Relaxed structures from a DFT study of the reaction NH3(g) → NH2* + H* (dissociative adsorption; NH2 goes to the Ga atom and H to the N atom) at two bonded surface atoms (bare Ga and bare N) on clean Al0.5Ga0.5N(10-10)

They can include metastable forms and reference structures, such as a clean host or a free molecule. Learned potentials proposed many of the starting structures, and made any amorphous part.

A slab (Al23Ga25H19N49), relaxed in r2SCAN+rVV10 with the first 48 atoms held:
116
Lattice="12.5614 0 0 0 10.1469 0 0 0 22.5" pbc="T T F"
H 0 4.567 6
H 3.14 4.571 6.01
H 6.281 4.567 6
H 9.421 4.567 6
H 0 9.644 6.01
H 3.14 9.641 6
H 6.281 9.644 6.01
H 9.421 9.644 6.01
H 0 2.247 6.54
H 3.14 2.247 6.54
H 6.281 2.247 6.54
H 9.421 2.247 6.54
H 0 7.321 6.54
H 3.14 7.321 6.54
H 6.281 7.321 6.54
H 9.421 7.321 6.54
Ga 0 0 7.497
Al 3.14 0 7.497
Ga 6.281 0 7.497
Ga 9.421 0 7.497
N 0 1.924 7.497
N 3.14 1.924 7.497
N 6.281 1.924 7.497
N 9.421 1.924 7.497
Al 0 5.073 7.497
Ga 3.14 5.073 7.497
Al 6.281 5.073 7.497
Al 9.421 5.073 7.497
N 0 6.997 7.497
N 3.14 6.997 7.497
N 6.281 6.997 7.497
N 9.421 6.997 7.497
Ga 1.57 2.537 8.403
Al 4.71 2.537 8.403
Ga 7.851 2.537 8.403
Al 10.991 2.537 8.403
N 1.57 4.461 8.403
N 4.71 4.461 8.403
N 7.851 4.461 8.403
N 10.991 4.461 8.403
Al 1.57 7.61 8.403
Ga 4.71 7.61 8.403
Al 7.851 7.61 8.403
Ga 10.991 7.61 8.403
N 1.57 9.534 8.403
N 4.71 9.534 8.403
N 7.851 9.534 8.403
N 10.991 9.534 8.403
N 1.609 1.907 10.234
N 4.671 1.884 10.171
N 7.846 1.899 10.22
N 10.997 1.911 10.17
Al 1.589 5.045 10.206
Al 4.704 5.032 10.208
Al 7.839 5.052 10.201
Ga 10.995 5.064 10.236
N 4.686 6.928 10.218
N 1.568 6.97 10.185
N 7.882 6.961 10.171
Ga 1.583 10.097 10.25
Al 4.705 10.106 10.211
Ga 7.844 10.097 10.247
N 10.99 7.019 10.257
Ga 10.994 10.091 10.25
Ga 0.009 2.548 11.083
Al 3.151 2.544 11.07
Ga 6.259 2.54 11.08
Ga 9.425 2.549 11.09
N 3.145 4.438 11.104
N 0.045 4.473 11.117
N 6.28 4.49 11.113
N 9.376 4.475 11.116
Al 0.013 7.596 11.08
Al 3.138 7.581 11.053
Ga 6.293 7.609 11.098
Al 9.402 7.592 11.107
N 3.189 9.457 11.101
N 6.23 9.547 11.15
N 0.012 9.483 11.197
N 9.417 9.467 11.151
N 3.155 1.888 12.889
N 3.165 6.938 12.881
N 0.007 6.966 12.908
N 9.378 6.992 12.934
N 6.27 1.827 12.964
N 9.445 1.892 12.979
N 12.536 1.858 12.974
Al 3.146 5.042 12.969
Ga 9.424 5.049 13.027
Al 6.274 5.058 12.969
N 6.301 6.939 12.972
Al 0.006 10.11 13.038
Ga 3.181 10.086 13.029
Al 6.282 10.065 13.037
Ga 0.003 5.036 13.052
Ga 9.382 10.082 13.064
Al 4.723 7.686 13.526
Al 10.996 2.635 13.599
Ga 1.575 2.669 13.584
Ga 4.716 2.697 13.588
Ga 7.84 2.656 13.603
Ga 1.593 7.754 13.576
Ga 10.982 7.769 13.566
N 10.986 4.384 13.847
N 1.627 4.461 13.818
N 4.715 4.497 13.755
N 7.796 4.457 13.844
Al 7.836 7.678 13.787
N 4.748 9.424 13.812
N 1.56 9.543 13.832
N 7.802 9.464 13.82
N 11.024 9.552 13.861
H 7.825 5.718 15.229
N 7.866 6.727 15.527
H 7.078 6.928 16.135
H 8.708 6.872 16.076

A slab (Al23Ga25H19N49), relaxed in r2SCAN+rVV10 with the first 48 atoms held:
116
Lattice="12.5614 0 0 0 10.1469 0 0 0 22.5" pbc="T T F"
H 0 4.567 6
H 3.14 4.571 6.01
H 6.281 4.567 6
H 9.421 4.567 6
H 0 9.644 6.01
H 3.14 9.641 6
H 6.281 9.644 6.01
H 9.421 9.644 6.01
H 0 2.247 6.54
H 3.14 2.247 6.54
H 6.281 2.247 6.54
H 9.421 2.247 6.54
H 0 7.321 6.54
H 3.14 7.321 6.54
H 6.281 7.321 6.54
H 9.421 7.321 6.54
Ga 0 0 7.497
Al 3.14 0 7.497
Ga 6.281 0 7.497
Ga 9.421 0 7.497
N 0 1.924 7.497
N 3.14 1.924 7.497
N 6.281 1.924 7.497
N 9.421 1.924 7.497
Al 0 5.073 7.497
Ga 3.14 5.073 7.497
Al 6.281 5.073 7.497
Al 9.421 5.073 7.497
N 0 6.997 7.497
N 3.14 6.997 7.497
N 6.281 6.997 7.497
N 9.421 6.997 7.497
Ga 1.57 2.537 8.403
Al 4.71 2.537 8.403
Ga 7.851 2.537 8.403
Al 10.991 2.537 8.403
N 1.57 4.461 8.403
N 4.71 4.461 8.403
N 7.851 4.461 8.403
N 10.991 4.461 8.403
Al 1.57 7.61 8.403
Ga 4.71 7.61 8.403
Al 7.851 7.61 8.403
Ga 10.991 7.61 8.403
N 1.57 9.534 8.403
N 4.71 9.534 8.403
N 7.851 9.534 8.403
N 10.991 9.534 8.403
N 1.607 1.905 10.232
N 4.673 1.885 10.17
N 7.848 1.898 10.221
N 10.995 1.912 10.172
Al 1.591 5.05 10.205
Al 4.703 5.031 10.205
Al 7.837 5.054 10.205
Ga 10.996 5.058 10.238
N 4.678 6.924 10.213
N 1.575 6.974 10.191
N 7.875 6.965 10.176
Ga 1.585 10.094 10.25
Al 4.703 10.107 10.21
Ga 7.841 10.096 10.247
N 10.999 7.015 10.251
Ga 10.995 10.094 10.251
Ga 0.01 2.548 11.082
Al 3.149 2.539 11.066
Ga 6.261 2.541 11.079
Ga 9.424 2.555 11.093
N 3.146 4.434 11.101
N 0.05 4.473 11.117
N 6.273 4.491 11.113
N 9.377 4.48 11.121
Al 0.018 7.596 11.08
Al 3.152 7.583 11.083
Ga 6.256 7.609 11.1
Al 9.416 7.588 11.08
N 3.188 9.459 11.097
N 6.23 9.548 11.149
N 0.011 9.483 11.197
N 9.416 9.464 11.155
N 3.15 1.885 12.882
N 3.182 6.943 12.896
N 0 6.965 12.909
N 9.395 6.986 12.924
N 6.277 1.828 12.962
N 9.441 1.894 12.985
N 12.538 1.857 12.974
Al 3.142 5.048 12.95
Al 6.278 5.058 12.97
N 6.274 6.939 12.974
Al 0.012 10.11 13.037
Ga 3.192 10.074 13.025
Al 6.251 10.067 13.036
Ga 0.006 5.036 13.052
Ga 9.42 5.04 13.054
Ga 9.394 10.094 13.067
Al 7.827 7.714 13.55
Al 10.998 2.632 13.602
Ga 1.576 2.67 13.581
Ga 4.712 2.675 13.582
Ga 7.838 2.677 13.607
Ga 1.6 7.748 13.56
Ga 10.99 7.774 13.583
N 10.994 4.38 13.843
N 1.633 4.464 13.823
N 4.709 4.48 13.767
N 7.79 4.472 13.834
Al 4.713 7.656 13.766
N 4.744 9.441 13.822
N 1.562 9.536 13.827
N 7.798 9.454 13.809
N 11.026 9.559 13.864
H 4.689 5.709 15.217
N 4.688 6.716 15.514
H 3.876 6.892 16.098
H 5.508 6.89 16.086

A slab (Al23Ga25H19N49), relaxed in r2SCAN+rVV10 with the first 48 atoms held:
116
Lattice="12.5614 0 0 0 10.1469 0 0 0 22.5" pbc="T T F"
H 0 4.567 6
H 3.14 4.571 6.01
H 6.281 4.567 6
H 9.421 4.567 6
H 0 9.644 6.01
H 3.14 9.641 6
H 6.281 9.644 6.01
H 9.421 9.644 6.01
H 0 2.247 6.54
H 3.14 2.247 6.54
H 6.281 2.247 6.54
H 9.421 2.247 6.54
H 0 7.321 6.54
H 3.14 7.321 6.54
H 6.281 7.321 6.54
H 9.421 7.321 6.54
Ga 0 0 7.497
Al 3.14 0 7.497
Ga 6.281 0 7.497
Ga 9.421 0 7.497
N 0 1.924 7.497
N 3.14 1.924 7.497
N 6.281 1.924 7.497
N 9.421 1.924 7.497
Al 0 5.073 7.497
Ga 3.14 5.073 7.497
Al 6.281 5.073 7.497
Al 9.421 5.073 7.497
N 0 6.997 7.497
N 3.14 6.997 7.497
N 6.281 6.997 7.497
N 9.421 6.997 7.497
Ga 1.57 2.537 8.403
Al 4.71 2.537 8.403
Ga 7.851 2.537 8.403
Al 10.991 2.537 8.403
N 1.57 4.461 8.403
N 4.71 4.461 8.403
N 7.851 4.461 8.403
N 10.991 4.461 8.403
Al 1.57 7.61 8.403
Ga 4.71 7.61 8.403
Al 7.851 7.61 8.403
Ga 10.991 7.61 8.403
N 1.57 9.534 8.403
N 4.71 9.534 8.403
N 7.851 9.534 8.403
N 10.991 9.534 8.403
N 1.616 1.909 10.236
N 4.673 1.884 10.169
N 7.838 1.904 10.224
N 10.995 1.91 10.17
Al 1.592 5.042 10.206
Al 4.704 5.022 10.21
Al 7.836 5.043 10.207
Ga 10.996 5.058 10.237
N 4.678 6.923 10.213
N 1.567 6.971 10.186
N 7.883 6.961 10.173
Ga 1.584 10.103 10.247
Al 4.704 10.115 10.205
Ga 7.843 10.107 10.245
N 10.998 7.017 10.254
Ga 10.995 10.094 10.252
Ga 0.012 2.548 11.079
Al 3.165 2.547 11.09
Ga 6.244 2.546 11.111
Ga 9.421 2.554 11.089
N 3.144 4.442 11.102
N 0.047 4.473 11.114
N 6.276 4.497 11.114
N 9.38 4.48 11.118
Al 0.017 7.596 11.082
Al 3.136 7.574 11.057
Ga 6.275 7.602 11.067
Al 9.417 7.589 11.084
N 3.193 9.452 11.098
N 6.226 9.54 11.15
N 0.014 9.483 11.2
N 9.413 9.465 11.157
N 3.165 1.894 12.886
N 3.169 6.943 12.887
N 0.005 6.968 12.913
N 9.39 6.988 12.928
N 6.26 1.834 12.964
N 9.444 1.893 12.981
N 12.533 1.857 12.969
Ga 0.008 5.034 13.049
Al 3.167 5.03 12.974
Al 6.254 5.039 12.993
N 6.284 6.937 12.967
Al 0.01 10.114 13.041
Ga 3.169 10.1 12.996
Al 6.274 10.087 13.014
Ga 9.417 5.038 13.051
Ga 9.397 10.097 13.069
Al 10.997 2.638 13.597
Ga 1.581 2.669 13.559
Ga 7.83 2.674 13.585
Al 4.716 7.688 13.554
Al 7.829 7.714 13.573
Ga 1.595 7.753 13.578
Ga 10.989 7.77 13.586
Ga 4.705 2.651 13.802
N 10.994 4.385 13.839
N 1.63 4.461 13.813
N 4.709 4.49 13.767
N 7.793 4.467 13.823
N 4.744 9.44 13.84
N 1.566 9.544 13.839
N 7.795 9.458 13.817
N 11.027 9.555 13.867
H 4.692 0.606 15.208
N 4.658 1.598 15.555
H 3.816 1.731 16.106
H 5.453 1.768 16.162
